Relaxed structures: Sc2PdAg

In Sc2PdAg, every Sc atom was replaced by Ti or Lu. Each began in the structure of Sc2PdAg, and the atoms and the lattice relaxed within its symmetry.

Sc2PdAg (P4/mmm), relaxed in rVV10 (VASP):
{"group": "P4/mmm", "cell": {"a": 3.388, "c": 6.77}, "sites": [["Ag", "1d", 0.5, 0.5, 0.5], ["Pd", "1c", 0.5, 0.5, 0], ["Sc", "2g", 0, 0, 0.2379]]}

Sc2PdAg (P4/mmm), relaxed in BEEF-vdW (VASP):
{"group": "P4/mmm", "cell": {"a": 3.386, "c": 6.826}, "sites": [["Ag", "1d", 0.5, 0.5, 0.5], ["Pd", "1c", 0.5, 0.5, 0], ["Sc", "2g", 0, 0, 0.2365]]}

Sc2PdAg (P4/mmm), relaxed in r2SCAN+SOC (our DFT code):
{"group": "P4/mmm", "cell": {"a": 3.35, "c": 6.734}, "sites": [["Ag", "1d", 0.5, 0.5, 0.5], ["Pd", "1c", 0.5, 0.5, 0], ["Sc", "2g", 0, 0, 0.2374]]}

Ti2PdAg (P4/mmm), relaxed in PBEsol (our DFT code):
{"group": "P4/mmm", "cell": {"a": 2.775, "c": 8.114}, "sites": [["Ag", "1d", 0.5, 0.5, 0.5], ["Pd", "1c", 0.5, 0.5, 0], ["Ti", "2g", 0, 0, 0.2361]]}

Ti2PdAg (P4/mmm), relaxed in r2SCAN+SOC (our DFT code):
{"group": "P4/mmm", "cell": {"a": 2.801, "c": 8.177}, "sites": [["Ag", "1d", 0.5, 0.5, 0.5], ["Pd", "1c", 0.5, 0.5, 0], ["Ti", "2g", 0, 0, 0.2354]]}

Ti2PdAg (P4/mmm), relaxed in HSE06 (our DFT code):
{"group": "P4/mmm", "cell": {"a": 2.791, "c": 8.247}, "sites": [["Ag", "1d", 0.5, 0.5, 0.5], ["Pd", "1c", 0.5, 0.5, 0], ["Ti", "2g", 0, 0, 0.2341]]}

Lu2PdAg (P4/mmm), relaxed in PBEsol (our DFT code):
{"group": "P4/mmm", "cell": {"a": 3.444, "c": 6.914}, "sites": [["Ag", "1d", 0.5, 0.5, 0.5], ["Lu", "2g", 0, 0, 0.2387], ["Pd", "1c", 0.5, 0.5, 0]]}

Lu2PdAg (P4/mmm), relaxed in rVV10 (VASP):
{"group": "P4/mmm", "cell": {"a": 3.516, "c": 7.046}, "sites": [["Ag", "1d", 0.5, 0.5, 0.5], ["Lu", "2g", 0, 0, 0.2388], ["Pd", "1c", 0.5, 0.5, 0]]}

Lu2PdAg (P4/mmm), relaxed in BEEF-vdW (VASP):
{"group": "P4/mmm", "cell": {"a": 3.521, "c": 7.103}, "sites": [["Ag", "1d", 0.5, 0.5, 0.5], ["Lu", "2g", 0, 0, 0.2376], ["Pd", "1c", 0.5, 0.5, 0]]}

Lu2PdAg (P4/mmm), relaxed in r2SCAN+SOC (our DFT code):
{"group": "P4/mmm", "cell": {"a": 3.472, "c": 6.961}, "sites": [["Ag", "1d", 0.5, 0.5, 0.5], ["Lu", "2g", 0, 0, 0.2385], ["Pd", "1c", 0.5, 0.5, 0]]}

Lu2PdAg (P4/mmm), relaxed in HSE06 (our DFT code):
{"group": "P4/mmm", "cell": {"a": 3.481, "c": 7.144}, "sites": [["Ag", "1d", 0.5, 0.5, 0.5], ["Lu", "2g", 0, 0, 0.2352], ["Pd", "1c", 0.5, 0.5, 0]]}

Lu2PdAg (P4/mmm), relaxed in vdW-DF-cx (SIESTA):
{"group": "P4/mmm", "cell": {"a": 3.447, "c": 6.892}, "sites": [["Ag", "1d", 0.5, 0.5, 0.5], ["Lu", "2g", 0, 0, 0.2394], ["Pd", "1c", 0.5, 0.5, 0]]}

Lu2PdAg (P4/mmm), held on the lattice of Sc2PdAg, relaxed in r2SCAN (our DFT code):
{"group": "P4/mmm", "cell": {"a": 3.351, "c": 6.733}, "sites": [["Ag", "1d", 0.5, 0.5, 0.5], ["Lu", "2g", 0, 0, 0.2404], ["Pd", "1c", 0.5, 0.5, 0]]}

Lu2PdAg (P4/mmm), held on the lattice of Sc2PdAg, relaxed in PBEsol (our DFT code):
{"group": "P4/mmm", "cell": {"a": 3.323, "c": 6.66}, "sites": [["Ag", "1d", 0.5, 0.5, 0.5], ["Lu", "2g", 0, 0, 0.2408], ["Pd", "1c", 0.5, 0.5, 0]]}

Lu2PdAg (P4/mmm), held on the lattice of Sc2PdAg, relaxed in r2SCAN+SOC (our DFT code):
{"group": "P4/mmm", "cell": {"a": 3.35, "c": 6.734}, "sites": [["Ag", "1d", 0.5, 0.5, 0.5], ["Lu", "2g", 0, 0, 0.2404], ["Pd", "1c", 0.5, 0.5, 0]]}

Lu2PdAg (P4/mmm), held on the lattice of Sc2PdAg, relaxed in HSE06 (our DFT code):
{"group": "P4/mmm", "cell": {"a": 3.355, "c": 6.79}, "sites": [["Ag", "1d", 0.5, 0.5, 0.5], ["Lu", "2g", 0, 0, 0.2381], ["Pd", "1c", 0.5, 0.5, 0]]}
